Relaxed surfaces of MgC2 (P42/mnm)

Miller indices refer to the conventional cell with roughly a = 3.9 Å, c = 5.0 Å. A slab's termination, or an adsorbate's site, needn't be the most stable one. Unless it was free, the lattice is the bulk crystal's, which may come from another functional.

A (001) slab (12 C and 6 Mg atoms), relaxed in r2SCAN+rVV10 with the first 6 atoms held:
18
Lattice="3.9296 0 0 0 3.9296 0 0 0 26.5979" pbc="T T F"
C 3.489 0.44 12.071
Mg 1.965 1.965 12.071
C 0.44 3.489 12.071
Mg 0 0 14.527
C 1.524 1.524 14.527
C 2.405 2.405 14.527
C 3.488 0.441 7.091
C 0.441 3.488 7.091
Mg 1.965 1.965 7.298
Mg 0 0 9.562
C 1.525 1.525 9.628
C 2.405 2.405 9.628
C 3.489 0.44 16.97
Mg 1.965 1.965 17.036
C 0.44 3.489 16.97
Mg 0 0 19.3
C 1.523 1.523 19.507
C 2.406 2.406 19.507
